Relaxed structures: amorphous Si65B17Mg12Al6 oxide

A learned potential made each cell by melting and quenching, and DFT then relaxed it at 0 K.

A cell of the glass, with its volume free (Al2B6Mg4O62Si23), relaxed in r2SCAN+rVV10:
97
Lattice="11.0002 0 0 0 11.0002 0 0 0 11.0002" pbc="T T T"
O 2.007 1.388 0.097
O 7.199 8.943 0.536
O 6.719 4.284 0.579
O 0.448 5.886 0.684
B 3.902 9.968 0.751
Si 7.647 10.512 0.784
O 9.23 10.601 0.884
O 4.254 0.219 1.16
O 4.481 8.832 1.152
O 0.782 10.15 1.24
B 6.757 3.131 1.333
O 5.591 2.389 1.477
O 2.761 6.674 1.584
O 9.915 8.138 1.634
Mg 4.247 5.378 1.684
Si 10.299 9.659 1.725
O 7.841 2.678 2.01
Si 1.506 5.79 1.971
Si 5.418 0.865 2.066
Mg 9.856 6.333 2.094
O 6.777 10.936 2.082
O 2.142 4.292 2.301
Mg 5.996 8.35 2.281
O 9.585 4.539 2.526
O 5.639 6.44 2.648
O 10.149 1.903 3.049
Si 9.074 3.137 3.008
O 10.227 10.222 3.235
O 0.591 6.174 3.297
O 4.992 0.768 3.609
O 4.238 4.618 3.618
Si 2.735 3.99 3.812
Si 10.687 0.619 3.875
O 1.309 0.714 3.948
Si 5.406 5.733 4.064
O 6.49 8.699 4.062
O 2.857 2.475 4.221
B 2.412 1.222 4.554
O 8.524 3.127 4.555
O 6.654 4.903 4.6
B 0.664 5.563 4.619
B 5.822 1.027 4.682
O 1.832 4.831 4.842
O 6.043 2.341 4.957
Si 7.133 3.494 5.247
O 4.747 6.606 5.238
O 6.423 0.031 5.391
O 10.119 0.455 5.381
Si 6.722 9.428 5.423
O 3.119 0.544 5.504
O 10.725 5.669 5.54
O 3.299 8.818 5.519
Si 4.343 7.802 6.202
O 8.057 9.056 6.216
Si 2.809 10.17 6.333
O 1.214 10.02 6.375
O 5.623 8.797 6.607
Si 10.852 10.815 6.666
O 7.208 3.701 6.841
O 1.446 6.84 7.156
Al 10.832 6.177 7.257
O 9.474 7.19 7.455
Si 8.883 8.645 7.549
O 0.155 1.12 7.569
O 9.99 9.817 7.583
O 4.693 3.175 7.656
O 3.946 7.18 7.651
O 3.624 10.201 7.724
O 2.931 4.731 7.942
B 3.445 3.479 8.141
Si 6.215 3.524 8.098
Si 2.63 6.315 8.051
Al 5.251 9.775 8.167
O 6.496 10.969 8.164
O 2.723 2.516 8.806
O 0.019 5.399 8.915
O 8.97 0.914 9.036
O 6.193 4.873 8.967
O 8.05 8.744 8.967
Si 7.354 0.899 9.133
Si 10.568 1.04 9.068
O 6.829 2.413 9.071
O 5.492 8.631 9.507
O 0.086 2.423 9.739
O 2.237 6.568 9.683
O 0.398 10.816 9.788
Si 6.975 8.225 10.049
Si 1.674 2.605 10.058
Si 1.009 5.482 10.154
Si 6.198 5.392 10.486
O 7.193 6.678 10.477
O 7.027 0.435 10.647
O 1.819 4.126 10.584
O 2.844 9.856 10.811
O 4.73 5.88 10.908
Mg 3.579 7.537 10.931
Si 1.504 10.828 10.973

A cell of the glass, with its volume free (Al2B6Mg5O63Si23), relaxed in r2SCAN+rVV10:
99
Lattice="11.0178 0 0 0 11.0178 0 0 0 11.0178" pbc="T T T"
Si 2.797 1.348 0.076
O 5.754 7.448 0.141
Si 6.547 6.034 0.193
O 9.136 9.916 0.182
O 3.114 10.797 0.376
Si 4.963 3.46 0.662
B 2.585 9.578 0.699
Si 6.951 1.325 0.803
O 0.206 6.812 0.759
O 3.487 8.518 0.823
O 1.28 9.292 0.93
Si 9.963 1.838 1.031
B 10.436 5.737 0.963
O 6.282 2.723 1.214
O 6.168 0.068 1.427
O 8.449 1.467 1.388
O 2.208 1.916 1.529
O 7.352 5.895 1.583
O 10.734 0.57 1.746
Si 0.751 7.955 1.829
Al 9.683 10.08 1.825
O 10.579 3.037 2.008
O 4.051 3.734 1.989
O 10.117 5.352 2.273
O 10.397 8.582 2.484
Si 3.369 2.432 2.634
O 5.035 6.417 2.646
B 9.895 4.076 2.667
Si 5.441 0.008 2.902
O 4.302 1.17 2.892
O 1.84 7.51 2.85
Mg 0.744 1.778 3.027
Si 6.546 6.246 3.027
Mg 3.729 7.754 3.019
O 4.925 9.579 3.297
O 8.643 10.101 3.277
O 9.13 3.656 3.691
O 7.211 7.53 3.783
O 2.419 2.682 3.888
O 6.552 0.58 3.963
O 6.886 4.967 4.038
Mg 9.071 8.135 4.003
Si 7.867 10.835 4.509
Si 8.26 4.554 4.742
Mg 5.843 8.628 4.805
O 0.351 1.887 4.986
O 9.244 5.811 5.048
O 4.059 7.654 4.953
O 8.898 0.892 5.146
Al 2.126 1.982 5.468
O 2.376 0.286 5.606
O 7.436 9.726 5.613
Si 10.275 1.141 5.925
O 9.666 8.092 5.927
O 8.075 3.769 6.135
Si 3.406 8.09 6.322
O 1.975 8.865 6.342
O 10.926 10.736 6.408
Si 9.48 6.598 6.467
Si 1.532 10.388 6.616
O 2.853 2.749 6.798
O 4.654 9.088 6.854
O 1.556 4.694 6.972
O 9.92 2.133 7.162
Mg 8.662 9.218 7.203
O 8.064 6.471 7.284
Si 8.523 2.944 7.438
B 2.656 3.936 7.367
O 10.577 5.859 7.366
O 3.213 6.905 7.392
O 7.313 1.923 7.72
B 0.485 4.947 7.753
O 5.571 6.126 8.185
Si 5.433 9.346 8.243
O 1.813 10.795 8.169
O 3.529 4.454 8.297
O 6.801 8.416 8.311
O 5.893 10.873 8.297
Si 3.973 5.99 8.467
Si 7.031 6.768 8.467
Si 7.18 0.701 8.749
O 8.514 10.793 8.666
O 8.795 3.823 8.778
O 9.692 8.616 8.784
O 0.356 4.219 8.926
B 1.128 0.317 9.219
O 4.464 8.998 9.474
O 10.946 10.902 9.644
Si 9.627 9.923 9.658
Si 10.057 3.891 9.806
O 1.737 1.372 9.904
O 7.52 6.198 9.902
O 3.587 6.58 9.942
O 6.996 1.248 10.231
O 10.139 2.424 10.559
Si 4.314 7.863 10.618
O 4.08 2.335 10.827
O 5.491 4.788 10.94
O 9.901 4.988 10.968

A cell of the glass, with its volume free (Al2B6Mg4O64Si24), relaxed in r2SCAN+rVV10:
100
Lattice="10.912 0 0 0 10.912 0 0 0 10.912" pbc="T T T"
O 8.799 5.002 0.432
O 7.733 8.687 0.361
O 1.576 0.571 0.881
Si 4.245 3.175 0.906
O 5.159 1.834 1.144
O 1.715 6.573 1.112
O 4.736 4.701 1.303
O 10.084 9.123 1.298
O 5.579 9.924 1.291
Si 8.563 1.141 1.46
O 5.978 7.107 1.463
B 9.205 5.54 1.641
Si 6.62 8.617 1.551
O 8.883 2.688 1.743
O 2.824 2.903 1.655
Si 5.696 0.501 1.936
Mg 1.392 4.506 1.92
Si 4.902 6.129 2.146
O 9.819 0.391 2.165
Al 1.742 1.639 2.23
O 8.695 6.563 2.242
B 2.317 7.178 2.218
O 3.659 7.196 2.248
O 7.239 0.775 2.286
O 10.287 4.816 2.264
B 9.96 9.965 2.377
O 0.477 2.7 2.677
Si 9.916 3.315 2.814
O 7.211 8.838 3.032
O 1.467 7.717 3.139
O 4.905 0.501 3.389
O 2.481 4.985 3.415
Mg 8.943 7.79 3.583
O 5.054 5.611 3.7
O 9.937 9.521 3.691
O 2.367 1.205 3.931
O 4.405 3.096 3.906
Si 4.08 1.572 4.233
Si 3.819 4.637 4.198
O 9.307 3.373 4.3
B 1.4 7.632 4.505
Mg 6.636 8.928 4.907
O 0.178 7.25 5.027
O 10.111 1.088 5.23
O 8.017 7.592 5.246
O 2.457 7.992 5.296
Al 9.556 10.346 5.272
Si 9.259 2.408 5.613
Si 2.137 1.399 5.678
O 7.803 10.389 5.66
O 3.785 1.318 5.805
O 3.511 4.709 5.797
O 1.61 2.879 5.931
O 7.732 2.002 6.026
O 5.08 8.564 5.962
O 9.197 5.753 6.137
B 8.033 6.527 6.051
Si 10.676 6.377 6.374
Si 3.601 8.176 6.418
O 0.94 5.3 6.497
O 1.488 0.311 6.648
Si 2.163 4.281 6.588
O 10.104 9.519 6.662
Si 7.441 0.601 6.84
O 6.929 6.218 6.803
O 9.816 3.185 6.933
O 3.332 9.575 7.319
O 6.012 0.372 7.425
O 3.477 6.982 7.509
O 10.535 7.241 7.73
Mg 5.29 9.648 7.875
Si 2.038 10.327 7.917
Si 10.423 8.825 8.045
O 8.557 0.5 8.069
O 2.546 4.032 8.129
O 7.531 4.075 8.195
Si 9.117 3.689 8.302
Si 6.842 5.552 8.279
O 1.03 9.22 8.448
O 5.311 5.586 8.801
O 9.925 4.951 8.94
Si 4.361 6.924 8.911
O 5.194 8.245 9.113
O 2.415 0.311 9.208
O 7.782 6.41 9.3
O 9.47 9.165 9.349
O 9.256 2.573 9.441
Si 9.211 0.974 9.463
O 10.741 0.474 9.723
Si 2.453 3.628 9.663
O 1.346 2.516 9.976
Si 9.126 5.865 10.023
O 3.257 6.728 10.128
Si 1.293 0.92 10.244
O 3.917 3.23 10.223
O 1.861 4.838 10.624
O 9.972 7.109 10.613
O 8.379 0.653 10.839
B 2.322 6.12 10.853
Si 9.29 8.566 10.876

A cell of the glass, with its volume free (Al2B6Mg4O62Si23), relaxed in r2SCAN+rVV10:
97
Lattice="10.7543 0 0 0 10.7543 0 0 0 10.7543" pbc="T T T"
O 1.953 7.801 0.047
Si 3.534 1.779 0.473
Si 5.274 4.127 0.595
Si 9.246 0.489 0.708
O 6.426 3.024 0.942
O 4.422 8.767 1.043
O 0.021 0.119 1.107
O 8.887 1.967 1.205
Si 7.984 8.639 1.408
O 8.22 10.239 1.434
O 2.412 5.375 1.77
Si 7.701 2.843 1.874
O 8.387 4.332 1.92
O 9.332 7.893 1.897
Mg 2.845 8.186 1.942
O 4.764 4.74 2.05
O 10.598 5.227 2.014
O 3.649 1.677 2.084
B 3.74 5.629 2.268
O 2.301 10.24 2.426
B 9.617 4.37 2.475
O 6.794 8.417 2.47
Si 0.727 0.003 2.556
Si 1.182 5.722 2.792
O 1.036 7.37 2.785
O 3.942 6.733 2.973
Si 3.551 0.444 3.123
O 7.265 2.105 3.249
Si 10.325 8.086 3.164
O 4.94 10.352 3.158
O 0.665 1.398 3.351
O 10.677 9.633 3.384
O 9.913 3.508 3.477
Si 6.135 9.353 3.619
Mg 5.766 5.96 3.978
Si 10.48 2.272 4.338
O 1.35 5.14 4.252
O 7.669 5.767 4.335
O 7.272 10.335 4.258
O 3.025 0.959 4.526
Si 7.668 1.15 4.498
O 9.751 7.426 4.484
O 5.632 8.135 4.627
O 9.261 1.309 4.783
O 3.261 9.145 4.939
O 5.06 4.586 5.134
Si 8.8 6.329 5.268
O 0.516 3.01 5.563
Si 0.664 4.648 5.655
Si 4.359 8.275 5.679
Al 2.556 10.524 5.689
O 6.885 1.65 5.801
O 9.948 5.288 5.858
O 3.641 6.867 6.01
O 0.994 9.976 6.078
Si 4.803 3.952 6.526
O 3.854 2.657 6.589
O 8.099 7.074 6.561
O 1.735 5.127 6.773
O 4.967 8.95 6.988
O 3.338 0.426 7.193
Si 2.995 6.038 7.235
O 9.728 8.642 7.188
B 3.109 1.825 7.349
Si 6.788 1.972 7.377
O 6.154 3.512 7.431
B 8.507 8.092 7.365
Si 0.123 9.754 7.383
O 10.195 0.435 7.633
O 4.264 5.073 7.671
Al 4.761 10.307 7.997
O 5.828 0.915 8.067
O 8.232 2.126 8.08
O 2.121 2.223 8.149
O 7.625 8.558 8.31
O 2.528 7.03 8.426
O 1.031 9.242 8.647
Si 9.506 1.373 8.718
Mg 6.291 5.101 8.66
O 8.164 5.353 8.854
O 10.557 2.411 9.345
Si 2.205 8.373 9.319
O 3.543 9.381 9.29
B 9.21 5.82 9.36
Si 1.396 2.751 9.517
B 7.099 8.751 9.526
O 5.926 9.512 9.594
O 1.622 4.269 9.794
O 10.255 6.339 9.817
O 8.993 0.358 9.886
O 5.646 5.301 10.386
Mg 1.254 5.928 10.508
Si 4.595 9.683 10.579
O 4.421 0.532 10.66
O 2.012 1.744 10.683
O 4.135 3.168 10.704
O 7.623 8.188 10.654

A cell of the glass, with its volume free (Al2B6Mg5O63Si23), relaxed in r2SCAN+rVV10:
99
Lattice="11.2671 0 0 0 11.2671 0 0 0 11.2671" pbc="T T T"
Si 2.916 2.612 0.011
Si 5.993 7.546 0.005
O 3.198 9.711 0.222
O 10.494 1.287 0.53
Si 0.614 0.586 0.633
O 4.542 7.208 0.597
Al 3.026 7.959 0.669
O 0.019 6.155 0.753
Mg 11.146 8.19 0.773
B 7.043 3.051 0.878
O 6.933 8.421 0.934
O 9.344 8.598 0.913
O 8.359 3.098 0.954
O 3.721 2.801 1.404
B 8.195 8.503 1.536
Mg 1.432 5.031 1.612
O 6.249 3.774 1.733
O 1.11 0.332 2.148
O 2.27 7.059 2.087
Si 4.831 3.429 2.393
O 0.994 8.958 2.526
O 8.089 8.502 2.936
O 4.406 4.845 3.108
B 1.676 7.821 3.051
Si 1.536 10.428 3.135
O 0.965 4.158 3.226
O 3.149 10.219 3.217
O 5.067 2.332 3.567
O 5.432 8.898 3.55
O 6.486 6.533 3.767
Si 6.84 8.121 3.863
Si 5.346 5.525 4.278
Si 4.313 9.804 4.271
O 1.699 7.628 4.395
O 0.889 10.658 4.575
Si 0.735 3.571 4.673
O 1.021 1.957 4.803
O 5.046 11.065 4.932
Si 5.333 2.787 5.094
O 6.004 4.26 5.087
O 10.485 3.767 5.32
O 4.387 6.339 5.292
O 7.363 8.523 5.35
Si 0.381 0.658 5.498
O 3.59 9.055 5.503
O 10.086 0.635 5.707
O 6.354 1.735 5.83
O 1.785 4.204 5.783
Si 2.304 8.153 5.822
O 3.943 2.657 5.898
Mg 8.355 1.173 6.105
Si 5.596 0.318 6.362
B 3.674 6.047 6.426
O 7.086 10.848 6.62
O 1.275 8.985 6.731
Si 2.938 3.618 6.761
O 2.703 6.928 6.794
Si 7.281 9.209 6.785
Si 10.075 3.765 6.894
O 1.217 0.349 6.955
O 8.571 2.932 7.073
O 3.842 4.915 7.155
O 9.762 5.34 7.29
O 4.576 0.312 7.534
O 5.983 8.658 7.542
O 8.598 9.018 7.669
Si 0.957 10.2 7.711
O 11.071 3.115 7.905
O 10.543 7.742 8.016
B 9.918 8.942 7.952
O 2.472 2.849 8.085
O 10.679 10.063 8.177
Mg 3.033 0.998 8.362
O 6.016 6.46 8.399
Si 10.311 6.239 8.495
O 6.367 2.265 8.589
Si 7.893 2.914 8.604
B 5.908 7.818 8.621
O 7.667 4.465 9.025
O 2.008 10.31 9.004
Mg 1.033 3.704 9.246
O 0.395 5.625 9.265
Si 6.411 5.349 9.53
O 8.826 2.102 9.58
O 5.214 4.278 9.816
Si 5.484 2.675 9.91
O 9.486 6.248 9.932
O 5.768 8.352 9.852
O 3.986 2.021 10.106
Si 1.9 9.669 10.545
Si 10.711 5.46 10.712
O 10.651 3.864 10.799
O 1.561 8.074 10.78
O 6.731 6.139 10.893
O 2.115 3.979 11.037
Al 9.544 2.531 11.103
O 1.844 1.38 11.154
O 6.361 2.284 11.195
O 0.564 10.374 11.179

A cell of the glass, with its volume free (Al2B6Mg4O62Si23), relaxed in r2SCAN+rVV10:
97
Lattice="10.9848 0 0 0 10.9848 0 0 0 10.9848" pbc="T T T"
Si 10.659 7.118 0.119
Si 5.542 9.027 0.283
Si 9.585 1.94 0.554
O 5.943 7.546 0.601
Si 7.096 0.488 0.717
O 3.917 4.712 0.655
O 9.977 5.762 0.703
O 4.074 9.651 0.761
O 6.865 9.855 0.817
O 8.945 3.392 0.868
Mg 7.811 7.746 1.017
O 0.046 1.838 1.172
O 0.754 7.711 1.163
O 8.582 0.833 1.256
O 5.936 1.224 1.537
Si 9.149 4.762 1.663
O 7.628 5.315 1.949
Si 3.813 5.267 2.164
O 3.053 6.698 2.213
O 1.399 10.562 2.21
O 9.027 7.799 2.413
Si 1.548 7.341 2.517
Al 0.654 1.062 2.572
O 5.244 5.696 2.823
Si 5.725 1.676 3.085
O 6.321 3.219 3.136
O 9.811 4.525 3.133
Si 6.59 4.814 3.104
O 3.156 4.241 3.183
O 4.123 1.823 3.299
O 2.136 8.617 3.336
B 1.967 9.991 3.278
O 1.457 2.383 3.456
O 0.798 6.333 3.455
O 10.344 1.07 3.838
Mg 4.134 7.694 3.817
Si 2.961 2.793 3.872
Si 9.005 8.389 3.893
O 10.042 9.696 4
O 6.418 0.627 4.074
Mg 10.643 3 4.148
O 7.533 9.053 4.213
Al 10.387 5.827 4.3
O 4.691 9.453 4.262
O 2.392 10.738 4.348
B 9.649 10.963 4.357
O 7.077 5.238 4.583
O 9.474 7.17 4.877
Si 7.119 10.423 5.044
O 8.6 0.207 5.19
Si 3.723 10.271 5.218
O 10.852 4.473 5.441
O 3.493 6.912 5.432
O 3.057 2.884 5.497
B 6.872 4.535 5.736
O 4.314 0.655 5.883
O 7.597 3.363 5.927
O 6.464 10.047 6.439
O 3.129 9.378 6.456
Si 3.705 1.919 6.644
O 5.968 4.973 6.666
Si 3.03 7.766 6.661
Si 10.814 4.369 7.067
O 1.577 7.383 7.322
Si 8.136 2.871 7.396
O 4.757 2.799 7.522
O 9.658 3.343 7.488
O 10.464 5.825 7.616
O 2.677 1.3 7.739
O 8.113 1.296 7.721
O 1.173 3.76 7.713
Mg 5.993 8.893 7.869
Si 5.675 4.053 7.996
O 4.067 7.584 7.993
O 10.155 8.344 8.105
Si 0.235 7.14 8.167
O 7.145 3.567 8.484
O 7.48 8.088 8.761
B 1.834 3.707 8.902
B 2.56 1.431 9.09
Si 8.905 8.654 9.097
Si 8.395 0.767 9.217
O 5.013 4.834 9.223
B 3.425 7.767 9.215
O 8.934 10.258 9.259
O 2.411 4.83 9.385
O 2.694 8.919 9.473
O 2.01 2.552 9.623
O 0.515 6.854 9.749
O 5.172 9.576 9.673
O 9.52 1.705 9.934
O 3.059 0.506 9.975
O 7.034 0.887 10.126
Si 3.768 5.284 10.131
O 3.587 6.885 10.221
Si 3.609 10.025 10.208
O 9.355 8.04 10.631
